Relaxed structures: I41/amd Mo2N(101) on Cmcm TiSi2(010)

5 cells of Mo2N(101) on 8 of TiSi2(010), with [1-3-1] along [10-2]; the film is strained by +3.3% and +1.7% in the plane and −1.6% along its normal. The learned potential PET-MAD placed the film on the substrate, for up to three pairs of terminations. DFT then relaxed up to 6 Å on each side of the interface, with the rest of the substrate held and the rest of the film rigid, and the same atoms of each slab alone.

The strained slab of I41/amd Mo2N(101) alone (80 Mo and 40 N atoms), relaxed in r2SCAN+rVV10:
120
Lattice="3.5224 7.1268 0 -10.5672 7.1268 0 0 0 26.88" pbc="T T F"
Mo -0.058 5.261 6.658
Mo -4.985 6.687 6.655
Mo -9.914 8.114 6.655
Mo -0.762 9.538 6.659
Mo -5.695 10.962 6.659
Mo 1.295 3.289 7.554
Mo -3.636 4.713 7.554
Mo -8.568 6.137 7.554
Mo 0.59 7.563 7.554
Mo -4.341 8.989 7.554
N -0.928 0.736 7.822
N -1.633 5.009 7.837
N -6.564 6.436 7.827
N -2.338 9.289 7.837
N -7.269 10.713 7.84
Mo -1.663 2.821 8.244
Mo 2.562 5.679 8.243
Mo -2.37 7.1 8.244
Mo -7.3 8.523 8.244
Mo -3.074 11.378 8.243
N 0.192 3.097 9.222
N -4.74 4.522 9.222
N -0.514 7.372 9.222
N -5.445 8.798 9.222
N -6.149 13.074 9.222
Mo -0.05 5.261 9.264
Mo -4.987 6.686 9.263
Mo -9.921 8.111 9.262
Mo -0.754 9.537 9.264
Mo -5.684 10.963 9.265
Mo -2.883 4.802 10.171
Mo -7.815 6.228 10.172
Mo 1.342 7.652 10.173
Mo -3.588 9.077 10.171
Mo -8.519 10.502 10.171
Mo -1.004 2.955 10.972
Mo -5.935 4.381 10.972
Mo -1.708 7.231 10.973
Mo -6.639 8.656 10.973
Mo -7.344 12.933 10.972
N 0.915 3.223 11.912
N -4.016 4.648 11.912
N -8.948 6.073 11.912
N 0.21 7.499 11.912
N -4.721 8.924 11.912
Mo 0.443 5.341 11.954
Mo -4.488 6.766 11.954
Mo -9.42 8.192 11.954
Mo -0.261 9.617 11.954
Mo -5.193 11.042 11.954
Mo -2.122 4.881 12.838
Mo -7.054 6.307 12.838
Mo 2.105 7.732 12.838
Mo -2.827 9.157 12.838
Mo -7.758 10.583 12.838
N -1.889 2.727 12.878
N 2.338 5.578 12.878
N -2.593 7.003 12.878
N -7.525 8.429 12.878
N -3.298 11.279 12.878
Mo 0.007 2.957 13.804
Mo -4.924 4.382 13.804
Mo -0.697 7.233 13.804
Mo -5.628 8.658 13.804
Mo -6.333 12.934 13.804
Mo -3.027 2.658 14.675
Mo 1.2 5.509 14.675
Mo -3.731 6.934 14.675
Mo -8.663 8.359 14.675
Mo -4.436 11.21 14.675
Mo -0.907 0.745 15.643
N -1.133 2.885 15.629
N -6.064 4.311 15.629
Mo -1.611 5.021 15.643
Mo -6.543 6.447 15.643
N -1.837 7.161 15.629
N -6.769 8.587 15.629
Mo -2.316 9.297 15.643
Mo -7.247 10.723 15.643
N -7.473 12.863 15.629
N 0.273 5.241 16.528
N -4.658 6.666 16.528
N -9.59 8.092 16.528
N -0.431 9.517 16.528
N -5.363 10.942 16.528
Mo 0.788 3.154 16.563
Mo -4.143 4.579 16.563
Mo 0.084 7.43 16.563
Mo -4.847 8.855 16.563
Mo -5.552 13.131 16.563
Mo -2.108 2.688 17.499
Mo 2.119 5.539 17.499
Mo -2.813 6.964 17.499
Mo -7.744 8.39 17.499
Mo -3.517 11.24 17.499
Mo -0.135 0.835 18.406
Mo -0.84 5.111 18.406
Mo -5.771 6.536 18.406
Mo -1.544 9.387 18.406
Mo -6.476 10.812 18.406
Mo 1.376 3.252 19.197
Mo -3.555 4.677 19.197
Mo -8.487 6.103 19.197
Mo 0.672 7.528 19.197
Mo -4.26 8.953 19.197
N -3.291 2.519 19.352
N 0.936 5.37 19.352
N -3.995 6.795 19.352
N -8.927 8.22 19.352
N -4.7 11.071 19.352
Mo -1.454 2.806 19.986
Mo 2.772 5.657 19.986
Mo -2.159 7.082 19.986
Mo -7.09 8.508 19.986
Mo -2.864 11.358 19.986
N -1.804 4.949 20.218
N -6.735 6.374 20.218
N 2.423 7.8 20.218
N -2.508 9.225 20.218
N -7.44 10.65 20.218

The interface (80 Mo, 40 N, 64 Si and 32 Ti atoms), relaxed in r2SCAN+rVV10:
216
Lattice="3.5224 7.1268 0 -10.5672 7.1268 0 0 0 40.32" pbc="T T F"
Si -5.283 4.452 6.625
Si -1.761 4.452 6.625
Si 1.762 4.452 6.625
Si -8.805 8.015 6.625
Si -5.283 8.015 6.625
Si -1.76 8.015 6.625
Si 1.762 8.015 6.625
Si -5.283 11.579 6.625
Ti -3.522 2.671 7.215
Ti 0 2.671 7.215
Ti -7.045 6.235 7.215
Ti -3.522 6.235 7.215
Ti 0 6.235 7.215
Ti -7.045 9.798 7.215
Ti -3.522 9.798 7.215
Ti -7.045 13.361 7.215
Si 0.002 0.893 9.167
Si -1.76 2.675 9.189
Si -3.52 4.457 9.167
Si 0.002 4.457 9.167
Si -8.805 6.238 9.189
Si -5.282 6.238 9.189
Si -1.76 6.238 9.189
Si 1.763 6.238 9.189
Si -7.043 8.02 9.167
Si -3.52 8.02 9.167
Si 0.002 8.02 9.167
Si -8.805 9.802 9.189
Si -5.282 9.802 9.189
Si -1.76 9.802 9.189
Si -7.043 11.584 9.167
Si -3.52 11.584 9.167
Ti -5.284 4.454 11.185
Ti -1.761 4.454 11.185
Ti 1.761 4.454 11.185
Ti -8.806 8.018 11.185
Ti -5.284 8.018 11.185
Ti -1.761 8.018 11.185
Ti 1.761 8.018 11.185
Ti -5.283 11.581 11.185
Si -3.522 2.673 11.757
Si 0 2.673 11.757
Si -7.045 6.236 11.757
Si -3.522 6.236 11.757
Si 0 6.236 11.757
Si -7.045 9.799 11.757
Si -3.522 9.799 11.757
Si -7.045 13.363 11.757
Si 0 0.891 13.333
Si -3.522 4.454 13.333
Si 0 4.454 13.333
Si -7.045 8.018 13.333
Si -3.522 8.018 13.333
Si 0 8.018 13.333
Si -7.045 11.581 13.333
Si -3.522 11.581 13.333
Ti -1.768 2.68 13.859
Ti -8.795 6.227 13.917
Ti -1.769 6.235 13.887
Ti 1.755 6.217 13.906
Ti -5.284 6.255 13.905
Ti -8.793 9.797 13.935
Ti -5.293 9.805 13.936
Ti -1.757 9.803 13.901
Si 1.713 8.008 15.833
Si -3.519 2.658 15.911
Si -0.038 2.674 15.873
Si -1.773 4.433 15.888
Si -5.23 4.473 15.881
Si -0.042 6.21 15.898
Si -3.511 6.251 15.923
Si -1.773 8.019 15.888
Si -3.51 9.828 15.92
Si -7.023 13.352 15.925
Si 1.753 4.42 15.951
Si -7.035 6.235 15.982
Si -8.78 8.016 15.953
Si -5.293 8.011 15.954
Si -7.019 9.804 16.014
Si -5.249 11.596 15.996
Ti -0.121 0.974 17.723
Ti -0.11 4.374 17.929
Ti -3.449 4.466 17.858
Si 1.708 6.15 17.901
Ti -0.043 7.94 17.854
Ti -3.579 8.076 17.879
Ti -3.315 11.543 17.865
Ti -6.99 7.917 18.045
Ti -6.973 11.66 18.02
Si -8.906 9.732 18.406
Si -1.54 9.85 18.503
Si -1.877 6.339 18.753
Si -1.881 2.274 19.058
Si -4.963 6.136 19.258
Si -5.024 10.267 19.335
Si -9.24 7.178 19.502
Mo -7.322 5.72 20.07
Mo 2.325 6.936 20.054
Mo -1.936 4.359 20.217
Mo -2.497 8.435 20.179
Mo -7.419 9.922 20.23
Mo 0.181 2.287 20.692
Mo -4.907 3.949 20.774
Mo -5.556 8.092 20.82
Mo -0.654 6.61 20.937
Mo -6.339 12.241 20.97
Mo -2.806 1.915 21.615
N -3.047 4.072 21.828
Mo -3.52 6.225 21.797
N 1.272 6.956 21.831
N -3.686 8.366 21.837
N -8.647 9.809 21.833
Mo -4.198 10.449 21.802
Mo 1.424 4.767 21.884
Mo -8.346 7.648 21.912
N -7.947 5.481 21.968
N -0.91 2.155 22.647
Mo -6.029 5.792 22.733
N -1.612 6.431 22.735
N -2.313 10.751 22.688
Mo -1.101 4.302 22.834
Mo 3.114 7.206 22.803
N -6.435 7.882 22.758
Mo -1.798 8.655 22.828
N -7.228 12.138 22.805
Mo -6.797 9.998 22.898
Mo 0.914 2.445 23.672
Mo -4.005 3.884 23.652
Mo 0.246 6.701 23.673
Mo -4.626 8.159 23.714
Mo -5.372 12.417 23.736
Mo -2.074 2.053 24.497
Mo 2.144 4.898 24.534
Mo -2.762 6.339 24.537
Mo -7.696 7.742 24.588
Mo -3.456 10.578 24.556
Mo 0.042 0.154 25.509
N -0.191 2.312 25.466
N -5.122 3.738 25.466
Mo -0.663 4.43 25.509
Mo -5.594 5.856 25.509
N -0.895 6.588 25.466
N -5.827 8.014 25.466
Mo -1.367 8.707 25.509
Mo -6.299 10.132 25.509
N -6.531 12.29 25.466
Mo -3.228 3.971 26.393
N 1.232 4.668 26.432
N -3.699 6.093 26.432
Mo 0.999 6.822 26.393
N -8.63 7.518 26.432
Mo -3.933 8.247 26.393
N 0.528 8.944 26.432
Mo -8.864 9.672 26.393
N -4.404 10.369 26.432
Mo -4.637 12.523 26.393
Mo -1.098 2.046 27.358
Mo -1.803 6.322 27.358
Mo -6.734 7.748 27.358
Mo -2.507 10.598 27.358
Mo -7.439 12.024 27.358
Mo 0.094 4.598 28.229
Mo -4.837 6.024 28.229
Mo -9.769 7.449 28.229
Mo -0.61 8.874 28.229
Mo -5.542 10.3 28.229
N -2.239 1.975 29.183
Mo -2.717 4.111 29.197
N 1.988 4.826 29.183
Mo -7.649 5.536 29.197
N -2.943 6.251 29.183
Mo 1.51 6.961 29.197
N -7.874 7.676 29.183
Mo -3.422 8.387 29.197
Mo -8.353 9.812 29.197
N -3.647 10.527 29.183
Mo -0.317 2.243 30.117
Mo -5.249 3.669 30.117
N -0.833 4.33 30.082
N -5.764 5.756 30.082
Mo -1.022 6.519 30.117
N 3.394 7.181 30.082
Mo -5.953 7.945 30.117
N -1.537 8.607 30.082
N -6.469 10.032 30.082
Mo -6.658 12.221 30.117
Mo 1.013 4.629 31.053
Mo -3.919 6.054 31.053
Mo -8.85 7.479 31.053
Mo 0.308 8.905 31.053
Mo -4.623 10.33 31.053
Mo -1.946 4.2 31.961
Mo -6.877 5.626 31.961
Mo 2.281 7.051 31.961
Mo -2.65 8.476 31.961
Mo -7.581 9.902 31.961
Mo 0.27 2.341 32.752
Mo -4.661 3.767 32.752
Mo -0.434 6.617 32.752
Mo -5.366 8.043 32.752
Mo -6.07 12.319 32.752
N -0.17 4.459 32.906
N -5.101 5.885 32.906
N -10.032 7.31 32.906
N -0.874 8.735 32.906
N -5.806 10.161 32.906
Mo -2.561 1.896 33.54
Mo 1.666 4.746 33.54
Mo -3.265 6.172 33.54
Mo -8.196 7.597 33.54
Mo -3.969 10.448 33.54
N -2.91 4.039 33.772
N -7.841 5.464 33.772
N 1.317 6.889 33.772
N -3.614 8.315 33.772
N -8.546 9.74 33.772

The interface (80 Mo, 40 N, 64 Si and 32 Ti atoms), relaxed in r2SCAN+rVV10:
216
Lattice="3.5224 7.1268 0 -10.5672 7.1268 0 0 0 40.32" pbc="T T F"
Si -0.005 0.892 6.797
Si -1.763 2.679 6.813
Si -3.527 4.456 6.797
Si -0.004 4.456 6.797
Si -8.808 6.242 6.813
Si -5.285 6.242 6.813
Si -1.763 6.242 6.813
Si 1.759 6.242 6.813
Si -7.049 8.019 6.797
Si -3.527 8.019 6.797
Si -0.004 8.019 6.797
Si -8.808 9.806 6.813
Si -5.285 9.806 6.813
Si -1.763 9.806 6.813
Si -7.049 11.583 6.797
Si -3.527 11.583 6.797
Ti -5.286 4.455 8.827
Ti -1.764 4.455 8.827
Ti 1.759 4.455 8.827
Ti -8.809 8.019 8.827
Ti -5.286 8.019 8.827
Ti -1.764 8.019 8.827
Ti 1.759 8.019 8.827
Ti -5.286 11.582 8.827
Si -3.525 2.674 9.314
Si -0.003 2.674 9.314
Si -7.048 6.238 9.314
Si -3.525 6.238 9.314
Si -0.003 6.238 9.314
Si -7.048 9.801 9.314
Si -3.525 9.801 9.314
Si -7.048 13.365 9.314
Si 0 0.89 10.931
Si -3.523 4.454 10.931
Si 0 4.454 10.931
Si -7.045 8.017 10.931
Si -3.523 8.017 10.931
Si 0 8.017 10.931
Si -7.045 11.581 10.931
Si -3.523 11.581 10.931
Ti -1.761 2.673 11.551
Ti -8.806 6.236 11.551
Ti -5.284 6.236 11.551
Ti -1.761 6.236 11.551
Ti 1.761 6.236 11.551
Ti -8.806 9.799 11.551
Ti -5.284 9.799 11.551
Ti -1.761 9.799 11.551
Si 0.01 2.678 13.533
Si 1.763 4.448 13.516
Si -1.751 4.471 13.529
Si -8.81 8.004 13.54
Si 1.766 8.026 13.526
Si -7.054 9.764 13.547
Si -5.294 11.57 13.527
Si -7.048 13.349 13.541
Si -3.521 2.695 13.57
Si -5.283 4.461 13.567
Si -7.05 6.216 13.563
Si -3.523 6.249 13.568
Si 0.014 6.261 13.551
Si -5.288 7.998 13.559
Si -1.755 8.039 13.57
Si -3.525 9.802 13.584
Ti -0.023 0.886 15.447
Ti -7.051 11.525 15.447
Ti 0.004 4.491 15.462
Ti -7.045 7.942 15.514
Ti -3.603 11.577 15.531
Ti -3.459 4.498 15.567
Ti -3.537 8.002 15.6
Ti 0.055 8.094 15.569
Si -1.689 2.732 16.163
Si -8.909 6.289 16.228
Si -1.707 6.327 16.157
Si -5.341 9.649 16.171
Si -8.847 9.79 16.214
Si 1.8 6.104 16.253
Si -5.256 6.099 16.431
Si -1.729 10.09 16.44
Si 1.988 8.017 17.575
Si -5.526 11.45 17.579
Si -1.592 4.547 17.656
Si -1.719 8.134 17.65
Si -5.379 7.884 18.026
Ti 0.114 2.719 18.207
Ti -7.307 6.067 18.152
Ti -7.305 9.614 18.156
Ti 0.097 6.441 18.254
Ti -3.746 9.829 18.296
Ti -7.052 13.238 18.303
Ti -3.048 2.675 18.63
Ti -3.276 6.304 18.603
Si -5.287 4.266 18.797
Si 1.655 4.623 19.233
Si -8.863 7.944 19.365
Mo -0.786 0.774 19.961
Mo -0.984 4.756 20.019
Mo -1.826 8.978 19.969
Mo -6.359 10.953 20.026
Mo -5.905 6.334 20.116
Mo -4.648 8.62 20.649
Mo 1.045 2.876 20.929
Mo -3.952 4.403 20.911
Mo 0.186 7.272 20.906
Mo -5.373 13.075 20.89
Mo -3.37 11.079 21.529
Mo 2.273 5.403 21.627
Mo -2.668 6.765 21.592
Mo -1.98 2.563 21.653
Mo -7.517 8.312 21.676
N -2.844 8.979 21.724
N -7.574 10.476 21.688
N -2.041 4.712 21.79
N -6.97 6.149 21.789
N 2.099 7.561 21.847
N -5.069 4.221 22.628
N -0.839 7.066 22.646
N -5.632 8.539 22.613
N -0.107 2.815 22.652
Mo -10.089 7.854 22.741
N -6.421 12.84 22.651
Mo -0.204 4.974 22.76
Mo -5.109 6.426 22.766
Mo -0.978 9.251 22.75
Mo -5.812 10.688 22.778
Mo -8.054 6.006 23.543
Mo -8.754 10.252 23.531
Mo -3.165 4.484 23.563
Mo 1.049 7.376 23.575
Mo -3.801 8.814 23.57
Mo -1.928 6.965 24.441
Mo -6.83 8.401 24.434
Mo -2.628 11.219 24.417
Mo -7.552 12.63 24.445
Mo -1.214 2.67 24.455
N 0.67 2.954 25.37
N -4.261 4.379 25.37
Mo 0.199 5.072 25.412
Mo -4.733 6.497 25.412
N -0.034 7.23 25.37
Mo -9.664 7.923 25.412
N -4.965 8.656 25.37
Mo -0.506 9.348 25.412
Mo -5.437 10.774 25.412
N -5.67 12.932 25.37
N -2.133 2.459 26.336
Mo -2.367 4.613 26.296
N 2.094 5.309 26.336
Mo -7.298 6.038 26.296
N -2.838 6.735 26.336
Mo 1.86 7.463 26.296
N -7.769 8.16 26.336
Mo -3.071 8.889 26.296
Mo -8.003 10.314 26.296
N -3.542 11.011 26.336
Mo -0.237 2.688 27.262
Mo -5.168 4.113 27.262
Mo -0.942 6.964 27.262
Mo -5.873 8.389 27.262
Mo -6.577 12.665 27.262
Mo -3.271 2.389 28.132
Mo 0.955 5.24 28.132
Mo -3.976 6.665 28.132
Mo -8.907 8.091 28.132
Mo -4.68 10.941 28.132
N -1.377 2.617 29.087
Mo -1.856 4.753 29.101
Mo -6.787 6.178 29.101
N -2.082 6.893 29.087
Mo 2.371 7.603 29.101
N -7.013 8.318 29.087
Mo -2.56 9.029 29.101
Mo -7.491 10.454 29.101
N -2.786 11.169 29.087
N -7.717 12.594 29.087
Mo 0.544 2.885 30.021
Mo -4.387 4.31 30.021
N 0.029 4.972 29.985
N -4.903 6.398 29.985
Mo -0.161 7.161 30.021
N -9.834 7.823 29.985
Mo -5.092 8.586 30.021
N -0.676 9.248 29.985
N -5.607 10.674 29.985
Mo -5.796 12.863 30.021
Mo -2.353 2.42 30.957
Mo 1.874 5.27 30.957
Mo -3.057 6.696 30.957
Mo -7.989 8.121 30.957
Mo -3.762 10.972 30.957
Mo -0.38 0.566 31.864
Mo -1.084 4.842 31.864
Mo -6.016 6.268 31.864
Mo -1.789 9.118 31.864
Mo -6.72 10.544 31.864
Mo 1.132 2.983 32.655
Mo -3.8 4.409 32.655
Mo 0.427 7.259 32.655
Mo -4.504 8.685 32.655
Mo -5.209 12.961 32.655
N 0.692 5.101 32.809
N -4.24 6.526 32.809
N -9.171 7.952 32.809
N -0.013 9.377 32.809
N -4.944 10.803 32.809
Mo -1.699 2.538 33.444
Mo 2.528 5.388 33.444
Mo -2.404 6.814 33.444
Mo -7.335 8.239 33.444
Mo -3.108 11.09 33.444
N -2.048 4.68 33.675
N -6.98 6.106 33.675
N 2.179 7.531 33.675
N -2.753 8.957 33.675
N -7.684 10.382 33.675
